Relaxed point defects in K2Sn3O7 (P-1)

Each is one defect in a periodic cell, named by the atoms that it adds and removes. Nearby atoms may have rearranged, and its site needn't be the most stable one. Unless it was free, the lattice is the bulk crystal's, which may come from another functional.

One interstitial H atom (HK16O56Sn24, charge -1), loosely relaxed in r2SCAN+rVV10:
97
Lattice="9.63 -3.3821 6.2353 -2.872 -10.6476 6.1918 1.552 -0.457 -12.6546" pbc="T T T"
K 2.874 -3.842 -9.184
O 1.545 -5.428 -7.552
O 2.16 -1.858 -7.612
O 4.847 -4.253 -7.499
O 7.543 -3.147 -7.391
Sn -0.034 -4.902 -6.389
Sn 8.287 -4.851 -6.384
Sn 0.53 -1.842 -6.415
Sn 2.302 -6.903 -6.321
Sn 5.192 -5.89 -6.347
Sn 5.727 -2.845 -6.345
O -0.075 -9.478 -5.572
O 0.463 -6.65 -5.441
O 8.801 -6.621 -5.378
O 2.938 -8.742 -5.344
O 5.892 -7.684 -5.342
O 6.418 -4.575 -5.29
O 0.852 -3.466 -5.251
O 3.564 -5.848 -5.153
O 9.127 -3.469 -5.184
O 4.159 -2.259 -5.214
K -1.264 -11.079 -3.73
K 2.837 -3.875 -3.583
K -0.485 -7.846 -3.41
K 3.335 -10.565 -3.322
K 7.885 -7.84 -3.256
K 7.37 -3.268 -3.243
K 4.158 -7.244 -2.91
O 7.375 -12.672 -1.471
O 2.809 -8.841 -1.294
O 3.473 -5.253 -1.309
O 2.378 -11.743 -1.212
O 5.268 -10.658 -1.209
O -0.04 -9.652 -1.193
O 8.25 -9.547 -1.198
O 6.126 -7.637 -1.214
O 0.57 -6.529 -1.228
O 8.889 -6.539 -1.191
O 9.477 -3.435 -1.18
O 6.553 -4.5 -1.12
O 1.169 -3.412 -1.139
O 4.164 -2.4 -1.039
Sn 8.917 -11.518 -0.792
Sn 0.554 -11.453 -0.256
Sn 1.238 -8.26 -0.177
Sn 5.949 -12.46 -0.146
Sn 3.564 -10.28 -0.059
Sn 6.485 -9.297 -0.08
Sn 7.051 -6.255 -0.081
Sn 1.825 -5.218 -0.145
Sn 4.739 -4.216 -0.13
Sn 7.752 -3.062 0.01
Sn -0.574 -3.04 0.028
Sn 2.339 -2.026 -0.004
O 7.192 -11.075 0.787
O 4.124 -12.092 0.884
O -1.182 -11.076 0.891
O 1.725 -10.002 0.891
O -0.592 -7.967 0.89
O 0.013 -4.863 0.892
O 8.352 -4.861 0.911
O 7.741 -7.957 0.966
O 2.119 -6.862 0.996
O 2.989 -3.832 1.003
O 5.938 -2.776 1.018
O 4.834 -9.238 1.111
O 5.496 -5.664 1.084
O 0.707 -1.999 1.186
K 4.086 -7.269 2.7
K 0.931 -11.203 3.047
K 0.256 -6.628 2.989
K 8.734 -6.616 2.989
K 5.091 -3.982 3.167
K 5.425 -10.619 3.362
O 7.461 -11.034 4.946
O 4.127 -12.25 5.004
O -0.801 -11.042 5.034
O 4.777 -8.645 4.975
O 1.938 -9.962 5.136
O 7.861 -7.853 5.095
O 8.291 -4.949 5.091
O -0.13 -7.904 5.167
O 2.527 -6.818 5.198
O 5.459 -5.769 5.243
Sn 7.774 -12.672 6.107
Sn 8.352 -9.626 6.096
Sn 6.053 -7.589 6.116
Sn 2.583 -11.671 6.171
Sn 0.083 -9.628 6.218
Sn 3.159 -8.617 6.194
O 6.16 -12.637 7.318
O 0.723 -11.37 7.265
O 3.488 -10.279 7.313
O 6.818 -9.065 7.284
K 5.435 -10.685 8.939
K 6.812 -14.003 9.601
H 7.634 -11.061 10.058

One interstitial H atom (HK32O112Sn48, charge +1), loosely relaxed in r2SCAN+rVV10:
193
Lattice="-2.6215 -7.7114 -12.7332 -5.7254 -6.7975 12.576 -16.657 -0.0222 0.0703" pbc="T T T"
O -4.629 -7.333 -11.588
O -12.96 -7.315 -11.53
K -19.286 -7.754 -9.855
K -10.954 -7.757 -9.881
K -6.394 -7.119 -9.587
K -14.731 -7.118 -9.543
O -18.668 -9.132 -7.589
O -10.339 -9.123 -7.615
O -13.23 -10.408 -7.472
O -7.248 -8.345 -7.465
O -4.315 -7.282 -7.477
O -15.135 -5.443 -7.479
O -6.821 -5.443 -7.515
O -21.556 -10.417 -7.437
O -15.572 -8.353 -7.429
O -12.644 -7.294 -7.436
O -9.661 -6.255 -7.368
O -17.985 -6.263 -7.343
Sn -9.065 -8.068 -6.466
Sn -15.078 -10.106 -6.392
Sn -6.752 -10.095 -6.435
Sn -20.299 -9.093 -6.4
Sn -11.973 -9.086 -6.429
Sn -17.392 -8.076 -6.442
Sn -3.147 -5.885 -6.359
Sn -14.383 -6.912 -6.278
Sn -6.057 -6.901 -6.318
Sn -11.479 -5.898 -6.316
Sn -16.697 -4.884 -6.32
Sn -8.373 -4.876 -6.348
O -13.791 -8.726 -5.375
O -5.462 -8.713 -5.416
O -11.656 -10.724 -5.279
O -8.304 -9.532 -5.267
O -19.133 -7.696 -5.281
O -10.806 -7.689 -5.309
O -16.202 -6.635 -5.292
O -7.874 -6.631 -5.319
O -10.225 -4.577 -5.27
O -1.891 -4.568 -5.31
O -19.989 -10.73 -5.243
O -16.636 -9.532 -5.235
O -4.782 -5.844 -5.173
O -15.812 -3.486 -5.154
O -7.486 -3.47 -5.199
O -13.109 -5.861 -5.126
K -17.971 -11.152 -3.632
K -9.66 -11.137 -3.63
K -5.484 -3.885 -3.553
K -13.809 -3.9 -3.515
K -21.787 -10.508 -3.285
K -13.425 -10.52 -3.289
K -8.728 -7.853 -3.192
K -17.049 -7.836 -3.175
K -17.596 -3.286 -3.169
K -9.257 -3.265 -3.205
K -12.476 -7.233 -2.856
K -4.168 -7.215 -2.934
O -9.047 -12.536 -1.352
O -17.383 -12.494 -1.305
O -4.859 -5.283 -1.269
O -11.94 -13.813 -1.196
O -22.615 -11.792 -1.152
O -14.269 -11.755 -1.158
O -11.338 -10.699 -1.158
O -13.813 -8.847 -1.203
O -5.49 -8.816 -1.235
O -18.849 -7.654 -1.164
O -10.483 -7.665 -1.183
O -13.188 -5.272 -1.227
O -1.343 -1.589 -1.156
O -20.257 -13.793 -1.144
O -19.682 -10.66 -1.104
O -16.642 -9.663 -1.117
O -8.348 -9.662 -1.094
O -16.081 -6.561 -1.087
O -7.744 -6.565 -1.112
O -10.09 -4.498 -1.067
O -7.164 -3.451 -1.072
O -9.658 -1.586 -1.106
O -18.428 -4.516 -1.033
O -15.494 -3.448 -1.039
O -12.502 -2.402 -0.965
O -4.189 -2.41 -1.009
Sn -10.679 -12.495 -0.161
Sn -16.075 -11.469 -0.168
Sn -7.786 -11.485 -0.201
Sn -22.104 -13.533 -0.085
Sn -13.789 -13.512 -0.117
Sn -18.996 -12.489 -0.106
Sn -21.47 -10.378 -0.06
Sn -18.427 -9.305 -0.113
Sn -15.364 -8.272 -0.055
Sn -7.079 -8.28 -0.076
Sn -6.485 -5.245 -0.074
Sn -11.91 -4.223 -0.075
Sn -3.591 -4.227 -0.116
Sn -13.076 -10.321 -0.005
Sn -10.176 -9.304 -0.035
Sn -17.921 -6.254 -0.007
Sn -9.601 -6.254 -0.037
Sn -14.821 -5.23 -0.041
Sn -6.003 -2.054 0.048
Sn -2.903 -1.028 0.001
Sn -17.236 -3.064 0.113
Sn -8.903 -3.067 0.082
Sn -14.324 -2.054 0.084
Sn -11.213 -1.029 0.054
H -20.543 -8.148 0.724
O -20.806 -12.063 0.938
O -12.497 -12.134 0.897
O -6.557 -10.043 0.933
O -15.358 -12.933 1.036
O -9.504 -11.097 0.963
O -17.877 -11.021 0.979
O -14.911 -10.034 0.976
O -17.247 -8.004 1.004
O -8.909 -7.985 1.008
O -16.648 -4.885 1.014
O -8.3 -4.892 0.98
O -2.402 -2.79 1.028
O -23.644 -12.942 1.071
O -20.228 -9.015 1.067
O -14.509 -6.869 1.109
O -6.11 -6.907 1.059
O -19.518 -5.761 1.138
O -11.155 -5.687 1.123
O -5.323 -3.855 1.051
O -13.655 -3.84 1.082
O -10.72 -2.784 1.079
O -13.065 -0.719 1.126
O -4.75 -0.724 1.086
O -11.809 -9.265 1.152
O -7.632 -2.018 1.239
O -15.96 -2.014 1.266
K -12.506 -7.291 2.77
K -20.909 -7.086 3.043
K -15.729 -11.264 3.126
K -7.417 -11.239 3.084
K -16.284 -6.689 3.101
K -7.962 -6.661 3.07
K -11.576 -4.01 3.207
K -3.221 -3.96 3.167
K -11.194 -10.633 3.438
K -19.532 -10.6 3.489
K -15.346 -3.394 3.549
K -7.019 -3.38 3.524
O -11.893 -8.665 5.038
O -17.524 -11.055 5.107
O -9.185 -11.042 5.069
O -20.228 -8.666 5.086
O -23.105 -9.953 5.221
O -14.784 -9.95 5.182
O -17.136 -7.899 5.232
O -8.796 -7.885 5.2
O -14.199 -6.838 5.219
O -5.868 -6.823 5.208
O -16.701 -5.002 5.176
O -8.365 -4.989 5.151
O -13.349 -3.802 5.196
O -5.01 -3.804 5.157
O -19.548 -5.812 5.33
O -11.212 -5.8 5.289
Sn -8.304 -9.639 6.229
Sn -13.526 -8.629 6.225
Sn -18.945 -7.62 6.24
Sn -10.619 -7.613 6.19
Sn -16.633 -9.652 6.263
Sn -21.856 -8.64 6.287
Sn -13.03 -5.443 6.343
Sn -4.704 -5.426 6.336
Sn -18.251 -4.43 6.34
Sn -9.925 -4.42 6.308
Sn -15.938 -6.461 6.378
Sn -7.614 -6.446 6.358
O -15.347 -8.272 7.28
O -7.018 -8.261 7.257
O -12.361 -7.234 7.347
O -9.433 -6.173 7.345
O -18.188 -9.087 7.429
O -9.861 -9.076 7.389
O -20.685 -7.243 7.4
O -17.756 -6.18 7.377
O -11.776 -4.119 7.387
O -3.442 -4.104 7.354
O -14.664 -5.41 7.53
O -6.339 -5.396 7.514
K -18.581 -7.413 9.512
K -10.289 -7.404 9.468
K -14.044 -6.777 9.809
K -5.718 -6.789 9.772
O -20.369 -7.219 11.502
O -12.058 -7.21 11.478
